Relaxed structures from a DFT study of the reaction Si-H* + MoO2Cl2 → Si-MoO2Cl* + HCl (ligand exchange on a hydrogen-ended surface) on Si(100)-(2×1), with one H on each dimer atom

They can include metastable forms and reference structures, such as a clean host or a free molecule. Learned potentials proposed many of the starting structures, and made any amorphous part.

A slab (Cl2H24MoO2Si56), relaxed in r2SCAN+rVV10 with the first 32 atoms held:
85
Lattice="10.8715 0 0 0 10.8715 0 0 0 27.5" pbc="T T F"
H 0.806 0.806 6.005
H 6.239 0.804 6
H 1.912 1.912 6.005
H 7.35 1.914 6
H 3.524 3.524 6.005
H 8.957 3.522 6
H 4.63 4.63 6.005
H 10.068 4.632 6
H 0.804 6.239 6
H 6.242 6.242 6.005
H 7.348 7.348 6.005
H 1.914 7.35 6
H 3.522 8.957 6
H 8.959 8.959 6.005
H 4.632 10.068 6
H 10.066 10.066 6.005
Si 0 0 6.928
Si 5.436 0 6.928
Si 2.718 2.718 6.928
Si 8.154 2.718 6.928
Si 0 5.436 6.928
Si 5.436 5.436 6.928
Si 2.718 8.154 6.928
Si 8.154 8.154 6.928
Si 4.077 1.359 8.287
Si 9.513 1.359 8.287
Si 1.359 4.077 8.287
Si 6.795 4.077 8.287
Si 4.077 6.795 8.287
Si 9.513 6.795 8.287
Si 1.359 9.513 8.287
Si 6.795 9.513 8.287
Si 8.13 0.023 9.645
Si 5.459 2.695 9.645
Si 10.847 2.74 9.641
Si 8.176 5.411 9.642
Si 2.696 5.459 9.644
Si 0.023 8.131 9.644
Si 5.414 8.177 9.642
Si 2.742 10.849 9.643
Si 1.357 1.359 10.914
Si 4.077 4.077 10.92
Si 6.795 6.795 10.915
Si 9.512 9.513 10.92
Si 6.794 1.358 11.088
Si 9.507 4.07 11.082
Si 1.36 6.795 11.083
Si 4.085 9.519 11.081
Si 0 0.002 12.233
Si 2.715 2.716 12.231
Si 5.438 5.438 12.235
Si 8.15 8.154 12.234
Si 5.44 0.001 12.496
Si 8.152 2.712 12.493
Si 10.865 5.43 12.473
Si 2.726 8.16 12.473
Si 9.591 1.279 13.737
Si 3.994 1.434 13.73
Si 1.424 3.999 13.715
Si 6.721 4.158 13.732
Si 4.158 6.733 13.72
Si 9.435 6.86 13.714
Si 6.874 9.433 13.738
Si 1.295 9.591 13.714
Si 2.208 0.506 14.95
Si 4.891 3.259 14.909
Si 3.198 4.957 14.924
Si 10.394 8.634 14.923
Si 8.696 10.326 14.93
Si 0.509 2.212 14.951
Si 7.648 5.947 14.952
Si 5.944 7.649 14.957
O 5.617 0.222 16.223
H 2.576 0.12 16.344
H 0.137 2.596 16.345
H 5.221 2.941 16.334
H 2.832 5.318 16.326
H 8.035 5.572 16.345
H 10.766 8.262 16.32
H 5.565 8.022 16.352
H 8.377 10.647 16.35
Cl 7.725 2.372 17.617
Mo 6.057 0.847 17.724
O 6.613 10.422 18.626
Cl 4.227 1.618 18.784

A slab (Cl2H24MoO2Si56), relaxed in r2SCAN+rVV10 with the first 32 atoms held:
85
Lattice="10.8715 0 0 0 10.8715 0 0 0 27.5" pbc="T T F"
H 0.806 0.806 6.005
H 6.239 0.804 6
H 1.912 1.912 6.005
H 7.35 1.914 6
H 3.524 3.524 6.005
H 8.957 3.522 6
H 4.63 4.63 6.005
H 10.068 4.632 6
H 0.804 6.239 6
H 6.242 6.242 6.005
H 7.348 7.348 6.005
H 1.914 7.35 6
H 3.522 8.957 6
H 8.959 8.959 6.005
H 4.632 10.068 6
H 10.066 10.066 6.005
Si 0 0 6.928
Si 5.436 0 6.928
Si 2.718 2.718 6.928
Si 8.154 2.718 6.928
Si 0 5.436 6.928
Si 5.436 5.436 6.928
Si 2.718 8.154 6.928
Si 8.154 8.154 6.928
Si 4.077 1.359 8.287
Si 9.513 1.359 8.287
Si 1.359 4.077 8.287
Si 6.795 4.077 8.287
Si 4.077 6.795 8.287
Si 9.513 6.795 8.287
Si 1.359 9.513 8.287
Si 6.795 9.513 8.287
Si 8.132 0.023 9.645
Si 5.461 2.695 9.643
Si 10.848 2.74 9.644
Si 8.178 5.41 9.641
Si 2.695 5.46 9.644
Si 0.024 8.133 9.644
Si 5.411 8.177 9.643
Si 2.739 10.848 9.643
Si 1.358 1.358 10.919
Si 4.08 4.078 10.915
Si 6.793 6.79 10.912
Si 9.516 9.516 10.921
Si 6.796 1.36 11.085
Si 9.512 4.076 11.084
Si 1.359 6.798 11.085
Si 4.072 9.512 11.083
Si 0.001 0.003 12.245
Si 2.723 2.717 12.227
Si 5.436 5.435 12.235
Si 8.156 8.145 12.223
Si 5.429 0.003 12.478
Si 8.153 2.72 12.49
Si 0 5.436 12.481
Si 2.715 8.157 12.493
Si 9.594 1.296 13.739
Si 3.997 1.435 13.725
Si 1.44 4 13.711
Si 6.717 4.154 13.732
Si 4.154 6.718 13.727
Si 9.436 6.868 13.722
Si 6.859 9.425 13.7
Si 1.283 9.594 13.743
Si 4.925 3.224 14.945
Si 3.222 4.927 14.941
Si 7.648 5.944 14.948
Si 5.945 7.646 14.945
Si 8.656 10.347 14.898
Si 2.215 0.513 14.961
Si 0.52 2.224 14.951
Si 10.361 8.652 14.951
H 2.613 0.143 16.349
H 0.161 2.662 16.329
H 5.296 2.846 16.341
H 2.838 5.302 16.334
H 8.029 5.571 16.343
H 5.571 8.039 16.336
H 8.198 10.706 16.278
H 10.71 8.271 16.35
O 10.656 0.142 17.488
Cl 8.232 2.305 17.77
Mo 9.355 0.486 18.499
Cl 8.127 9.506 18.888
O 10.025 0.916 19.972

A slab (Cl2H24MoO2Si56), relaxed in r2SCAN+rVV10 with the first 32 atoms held:
85
Lattice="10.8715 0 0 0 10.8715 0 0 0 27.5" pbc="T T F"
H 0.806 0.806 6.006
H 6.239 0.804 6
H 1.912 1.912 6.006
H 7.35 1.914 6
H 3.524 3.524 6.006
H 8.957 3.522 6
H 4.63 4.63 6.006
H 10.068 4.632 6
H 0.804 6.239 6
H 6.242 6.242 6.006
H 7.348 7.348 6.006
H 1.914 7.35 6
H 3.522 8.957 6
H 8.959 8.959 6.006
H 4.632 10.068 6
H 10.066 10.066 6.006
Si 0 0 6.928
Si 5.436 0 6.928
Si 2.718 2.718 6.928
Si 8.154 2.718 6.928
Si 0 5.436 6.928
Si 5.436 5.436 6.928
Si 2.718 8.154 6.928
Si 8.154 8.154 6.928
Si 4.077 1.359 8.287
Si 9.513 1.359 8.287
Si 1.359 4.077 8.287
Si 6.795 4.077 8.287
Si 4.077 6.795 8.287
Si 9.513 6.795 8.287
Si 1.359 9.513 8.287
Si 6.795 9.513 8.287
Si 8.13 0.024 9.645
Si 5.459 2.695 9.646
Si 10.847 2.74 9.641
Si 8.176 5.411 9.642
Si 2.696 5.459 9.644
Si 0.023 8.132 9.644
Si 5.414 8.178 9.642
Si 2.742 10.849 9.643
Si 1.357 1.359 10.914
Si 4.077 4.077 10.921
Si 6.795 6.795 10.915
Si 9.512 9.513 10.92
Si 6.794 1.358 11.088
Si 9.507 4.07 11.082
Si 1.36 6.795 11.083
Si 4.085 9.52 11.081
Si 0 0.002 12.233
Si 2.715 2.715 12.232
Si 5.438 5.439 12.235
Si 8.15 8.154 12.234
Si 5.441 0.002 12.496
Si 8.152 2.713 12.493
Si 10.866 5.43 12.473
Si 2.727 8.161 12.473
Si 9.591 1.279 13.737
Si 3.994 1.434 13.731
Si 1.423 3.999 13.715
Si 6.723 4.159 13.733
Si 4.158 6.734 13.719
Si 9.435 6.86 13.714
Si 6.874 9.433 13.738
Si 1.296 9.592 13.714
Si 4.891 3.262 14.907
Si 3.197 4.959 14.924
Si 10.394 8.634 14.922
Si 8.696 10.326 14.93
Si 2.208 0.507 14.951
Si 0.508 2.212 14.951
Si 7.648 5.948 14.953
Si 5.944 7.65 14.957
O 5.607 0.235 16.208
H 2.576 0.12 16.344
H 0.135 2.597 16.345
H 5.221 2.943 16.332
H 2.832 5.321 16.326
H 8.034 5.575 16.346
H 10.768 8.261 16.318
H 5.567 8.02 16.352
H 8.377 10.646 16.35
Cl 7.717 2.364 17.626
Mo 6.038 0.851 17.717
O 6.582 10.417 18.614
Cl 4.205 1.623 18.77

A slab (ClH23MoO2Si56), relaxed in r2SCAN+rVV10 with the first 32 atoms held:
83
Lattice="10.8715 0 0 0 10.8715 0 0 0 27.5" pbc="T T F"
H 0.806 0.806 6.005
H 6.239 0.804 6
H 1.912 1.912 6.005
H 7.35 1.914 6
H 3.524 3.524 6.005
H 8.957 3.522 6
H 4.63 4.63 6.005
H 10.068 4.632 6
H 0.804 6.239 6
H 6.242 6.242 6.005
H 7.348 7.348 6.005
H 1.914 7.35 6
H 3.522 8.957 6
H 8.959 8.959 6.005
H 4.632 10.068 6
H 10.066 10.066 6.005
Si 0 0 6.928
Si 5.436 0 6.928
Si 2.718 2.718 6.928
Si 8.154 2.718 6.928
Si 0 5.436 6.928
Si 5.436 5.436 6.928
Si 2.718 8.154 6.928
Si 8.154 8.154 6.928
Si 4.077 1.359 8.287
Si 9.513 1.359 8.287
Si 1.359 4.077 8.287
Si 6.795 4.077 8.287
Si 4.077 6.795 8.287
Si 9.513 6.795 8.287
Si 1.359 9.513 8.287
Si 6.795 9.513 8.287
Si 8.129 0.025 9.644
Si 5.458 2.697 9.643
Si 10.849 2.741 9.647
Si 8.178 5.407 9.638
Si 2.695 5.458 9.646
Si 0.026 8.13 9.641
Si 5.411 8.179 9.644
Si 2.739 10.849 9.644
Si 1.361 1.361 10.925
Si 4.075 4.074 10.921
Si 6.79 6.782 10.905
Si 9.514 9.512 10.912
Si 6.792 1.362 11.083
Si 9.512 4.079 11.085
Si 1.359 6.797 11.086
Si 4.075 9.518 11.087
Si 2.727 2.711 12.244
Si 5.432 5.437 12.234
Si 8.16 8.133 12.207
Si 10.869 10.867 12.237
Si 5.432 0.01 12.488
Si 8.142 2.729 12.486
Si 0.001 5.437 12.486
Si 2.716 8.159 12.488
Si 9.591 1.304 13.718
Si 1.439 4.003 13.721
Si 6.711 4.163 13.736
Si 4.156 6.728 13.724
Si 9.431 6.87 13.726
Si 6.872 9.414 13.672
Si 1.284 9.598 13.735
Si 4.009 1.44 13.756
Si 0.512 2.217 14.948
Si 3.219 4.944 14.942
Si 5.947 7.658 14.943
Si 8.657 10.345 14.899
Si 2.213 0.511 14.963
Si 4.922 3.246 14.964
Si 7.643 5.95 14.954
Si 10.372 8.654 14.951
H 0.133 2.607 16.337
H 2.832 5.328 16.331
H 8.027 5.576 16.346
H 5.575 8.063 16.328
H 2.571 0.13 16.358
H 5.29 2.916 16.369
H 10.725 8.29 16.353
O 5.906 0.243 16.618
Mo 7.539 0.241 17.055
Cl 8.28 2.278 17.694
O 7.823 9.875 18.161

A slab (ClH23MoO2Si56), relaxed in r2SCAN+rVV10 with the first 32 atoms held:
83
Lattice="10.8715 0 0 0 10.8715 0 0 0 27.5" pbc="T T F"
H 0.806 0.806 6.005
H 6.239 0.804 6
H 1.912 1.912 6.005
H 7.35 1.914 6
H 3.524 3.524 6.005
H 8.957 3.522 6
H 4.63 4.63 6.005
H 10.068 4.632 6
H 0.804 6.239 6
H 6.242 6.242 6.005
H 7.348 7.348 6.005
H 1.914 7.35 6
H 3.522 8.957 6
H 8.959 8.959 6.005
H 4.632 10.068 6
H 10.066 10.066 6.005
Si 0 0 6.928
Si 5.436 0 6.928
Si 2.718 2.718 6.928
Si 8.154 2.718 6.928
Si 0 5.436 6.928
Si 5.436 5.436 6.928
Si 2.718 8.154 6.928
Si 8.154 8.154 6.928
Si 4.077 1.359 8.287
Si 9.513 1.359 8.287
Si 1.359 4.077 8.287
Si 6.795 4.077 8.287
Si 4.077 6.795 8.287
Si 9.513 6.795 8.287
Si 1.359 9.513 8.287
Si 6.795 9.513 8.287
Si 8.129 0.024 9.645
Si 5.458 2.696 9.644
Si 10.848 2.742 9.644
Si 8.178 5.41 9.641
Si 2.695 5.458 9.645
Si 0.023 8.131 9.643
Si 5.413 8.177 9.643
Si 2.742 10.848 9.641
Si 1.365 1.363 10.914
Si 4.076 4.075 10.92
Si 6.792 6.788 10.912
Si 9.512 9.513 10.918
Si 6.793 1.361 11.086
Si 9.512 4.077 11.085
Si 1.356 6.795 11.085
Si 4.079 9.515 11.083
Si 0.006 0.002 12.226
Si 2.72 2.715 12.24
Si 5.436 5.434 12.233
Si 8.154 8.143 12.225
Si 5.43 0.009 12.488
Si 8.145 2.726 12.489
Si -0.001 5.433 12.488
Si 2.72 8.155 12.48
Si 9.606 1.303 13.712
Si 4.002 1.443 13.743
Si 1.433 3.997 13.728
Si 6.712 4.159 13.738
Si 4.149 6.717 13.718
Si 9.427 6.865 13.728
Si 6.858 9.421 13.704
Si 1.295 9.603 13.719
Si 3.219 4.934 14.944
Si 5.93 7.646 14.945
Si 10.386 8.653 14.927
Si 8.67 10.356 14.884
Si 2.213 0.511 14.96
Si 0.509 2.213 14.964
Si 4.925 3.234 14.964
Si 7.639 5.948 14.961
H 2.587 0.117 16.349
H 0.116 2.596 16.349
H 2.836 5.324 16.333
H 5.535 8.044 16.327
H 10.751 8.298 16.33
H 5.294 2.875 16.36
H 8.021 5.573 16.353
O 6.524 0.602 17.211
Mo 8.013 10.684 17.308
O 9.174 0.874 17.912
Cl 7.945 8.681 18.36

A slab (ClH23MoO2Si56), relaxed in r2SCAN+rVV10 with the first 32 atoms held:
83
Lattice="10.8715 0 0 0 10.8715 0 0 0 27.5" pbc="T T F"
H 0.806 0.806 6.005
H 6.239 0.804 6
H 1.912 1.912 6.005
H 7.35 1.914 6
H 3.524 3.524 6.005
H 8.957 3.522 6
H 4.63 4.63 6.005
H 10.068 4.632 6
H 0.804 6.239 6
H 6.242 6.242 6.005
H 7.348 7.348 6.005
H 1.914 7.35 6
H 3.522 8.957 6
H 8.959 8.959 6.005
H 4.632 10.068 6
H 10.066 10.066 6.005
Si 0 0 6.928
Si 5.436 0 6.928
Si 2.718 2.718 6.928
Si 8.154 2.718 6.928
Si 0 5.436 6.928
Si 5.436 5.436 6.928
Si 2.718 8.154 6.928
Si 8.154 8.154 6.928
Si 4.077 1.359 8.287
Si 9.513 1.359 8.287
Si 1.359 4.077 8.287
Si 6.795 4.077 8.287
Si 4.077 6.795 8.287
Si 9.513 6.795 8.287
Si 1.359 9.513 8.287
Si 6.795 9.513 8.287
Si 8.129 0.024 9.645
Si 5.458 2.695 9.643
Si 10.848 2.742 9.643
Si 8.178 5.411 9.642
Si 2.695 5.459 9.645
Si 0.022 8.131 9.644
Si 5.413 8.177 9.643
Si 2.743 10.848 9.641
Si 1.365 1.363 10.913
Si 4.077 4.076 10.919
Si 6.792 6.79 10.915
Si 9.512 9.513 10.919
Si 6.793 1.361 11.086
Si 9.512 4.076 11.085
Si 1.356 6.795 11.085
Si 4.079 9.515 11.083
Si 0.008 0.002 12.225
Si 2.72 2.716 12.236
Si 5.437 5.433 12.234
Si 8.154 8.147 12.23
Si 5.429 0.009 12.488
Si 8.145 2.725 12.489
Si -0.001 5.433 12.487
Si 2.721 8.154 12.48
Si 9.607 1.301 13.711
Si 4 1.442 13.74
Si 1.434 3.996 13.725
Si 6.712 4.157 13.739
Si 4.149 6.715 13.719
Si 9.428 6.864 13.729
Si 6.854 9.423 13.712
Si 1.296 9.602 13.719
Si 3.22 4.931 14.944
Si 5.93 7.643 14.947
Si 10.386 8.652 14.926
Si 8.671 10.354 14.887
Si 2.212 0.512 14.959
Si 0.509 2.215 14.963
Si 4.925 3.231 14.963
Si 7.64 5.947 14.961
H 2.59 0.119 16.347
H 0.119 2.605 16.347
H 2.836 5.32 16.332
H 5.534 8.038 16.33
H 10.75 8.298 16.329
H 5.294 2.865 16.357
H 8.021 5.574 16.354
O 6.768 0.821 17.334
Mo 8.149 10.723 17.338
O 9.469 0.751 17.876
Cl 7.893 8.726 18.371

A slab (ClH23MoO2Si56), relaxed in r2SCAN+rVV10 with the first 32 atoms held:
83
Lattice="10.8715 0 0 0 10.8715 0 0 0 27.5" pbc="T T F"
H 0.806 0.806 6.006
H 6.239 0.804 6
H 1.912 1.912 6.006
H 7.35 1.914 6
H 3.524 3.524 6.006
H 8.957 3.522 6
H 4.63 4.63 6.006
H 10.068 4.632 6
H 0.804 6.239 6
H 6.242 6.242 6.006
H 7.348 7.348 6.006
H 1.914 7.35 6
H 3.522 8.957 6
H 8.959 8.959 6.006
H 4.632 10.068 6
H 10.066 10.066 6.006
Si 0 0 6.928
Si 5.436 0 6.928
Si 2.718 2.718 6.928
Si 8.154 2.718 6.928
Si 0 5.436 6.928
Si 5.436 5.436 6.928
Si 2.718 8.154 6.928
Si 8.154 8.154 6.928
Si 4.077 1.359 8.287
Si 9.513 1.359 8.287
Si 1.359 4.077 8.287
Si 6.795 4.077 8.287
Si 4.077 6.795 8.287
Si 9.513 6.795 8.287
Si 1.359 9.513 8.287
Si 6.795 9.513 8.287
Si 8.13 0.024 9.645
Si 5.459 2.696 9.644
Si 10.848 2.74 9.643
Si 8.178 5.411 9.641
Si 2.695 5.459 9.645
Si 0.023 8.132 9.644
Si 5.412 8.177 9.643
Si 2.743 10.848 9.642
Si 1.364 1.361 10.914
Si 4.078 4.077 10.919
Si 6.791 6.789 10.913
Si 9.512 9.514 10.919
Si 6.793 1.36 11.086
Si 9.511 4.075 11.082
Si 1.359 6.798 11.085
Si 4.077 9.514 11.085
Si 0.007 0 12.23
Si 2.721 2.717 12.233
Si 5.437 5.434 12.236
Si 8.152 8.146 12.225
Si 5.429 0.008 12.489
Si 8.145 2.725 12.488
Si -0.001 5.434 12.48
Si 2.721 8.155 12.487
Si 9.602 1.301 13.711
Si 3.996 1.442 13.738
Si 1.439 4.005 13.718
Si 6.711 4.154 13.739
Si 4.158 6.72 13.725
Si 9.423 6.858 13.719
Si 6.852 9.417 13.711
Si 1.29 9.598 13.729
Si 0.511 2.225 14.947
Si 3.223 4.934 14.944
Si 10.373 8.641 14.925
Si 8.67 10.355 14.885
Si 2.207 0.514 14.961
Si 4.923 3.229 14.962
Si 7.643 5.941 14.959
Si 5.939 7.644 14.963
H 0.118 2.623 16.329
H 2.833 5.318 16.332
H 8.035 5.564 16.348
H 5.549 8.034 16.346
H 10.725 8.278 16.329
H 2.582 0.133 16.353
H 5.289 2.859 16.357
O 7.339 1.373 17.345
Mo 8.313 10.867 17.339
O 7.42 9.542 17.879
Cl 10.314 0.257 18.363

A slab (ClH23MoO2Si56), relaxed in r2SCAN+rVV10 with the first 32 atoms held:
83
Lattice="10.8715 0 0 0 10.8715 0 0 0 27.5" pbc="T T F"
H 0.806 0.806 6.005
H 6.239 0.804 6
H 1.912 1.912 6.005
H 7.35 1.914 6
H 3.524 3.524 6.005
H 8.957 3.522 6
H 4.63 4.63 6.005
H 10.068 4.632 6
H 0.804 6.239 6
H 6.242 6.242 6.005
H 7.348 7.348 6.005
H 1.914 7.35 6
H 3.522 8.957 6
H 8.959 8.959 6.005
H 4.632 10.068 6
H 10.066 10.066 6.005
Si 0 0 6.928
Si 5.436 0 6.928
Si 2.718 2.718 6.928
Si 8.154 2.718 6.928
Si 0 5.436 6.928
Si 5.436 5.436 6.928
Si 2.718 8.154 6.928
Si 8.154 8.154 6.928
Si 4.077 1.359 8.287
Si 9.513 1.359 8.287
Si 1.359 4.077 8.287
Si 6.795 4.077 8.287
Si 4.077 6.795 8.287
Si 9.513 6.795 8.287
Si 1.359 9.513 8.287
Si 6.795 9.513 8.287
Si 8.129 0.024 9.644
Si 5.457 2.696 9.643
Si 10.847 2.742 9.644
Si 8.176 5.414 9.644
Si 2.695 5.459 9.646
Si 0.023 8.128 9.642
Si 5.413 8.176 9.646
Si 2.746 10.847 9.637
Si 1.372 1.363 10.905
Si 4.079 4.078 10.921
Si 6.792 6.793 10.924
Si 9.513 9.511 10.913
Si 6.792 1.361 11.084
Si 9.507 4.078 11.087
Si 1.356 6.794 11.085
Si 4.075 9.513 11.085
Si 2.717 2.721 12.235
Si 5.442 5.427 12.243
Si 8.158 8.155 12.237
Si 0.021 10.865 12.208
Si 5.425 0.012 12.486
Si 8.142 2.721 12.49
Si 10.865 5.437 12.487
Si 2.716 8.153 12.486
Si 9.612 1.282 13.674
Si 3.992 1.443 13.737
Si 1.425 3.998 13.723
Si 4.151 6.715 13.719
Si 9.428 6.869 13.736
Si 6.848 9.433 13.718
Si 1.285 9.595 13.726
Si 6.713 4.147 13.755
Si 0.497 2.207 14.944
Si 3.208 4.936 14.941
Si 5.935 7.64 14.948
Si 8.68 10.366 14.897
Si 2.205 0.51 14.954
Si 4.907 3.235 14.965
Si 7.643 5.941 14.963
Si 10.372 8.655 14.951
H 2.58 0.126 16.346
H 0.091 2.579 16.329
H 2.826 5.323 16.331
H 5.544 8.02 16.336
H 5.233 2.871 16.371
H 8.024 5.581 16.359
H 10.736 8.301 16.353
O 7.888 2.249 16.594
Mo 7.923 0.621 17.052
Cl 5.913 10.719 17.738
O 9.185 0.368 18.136
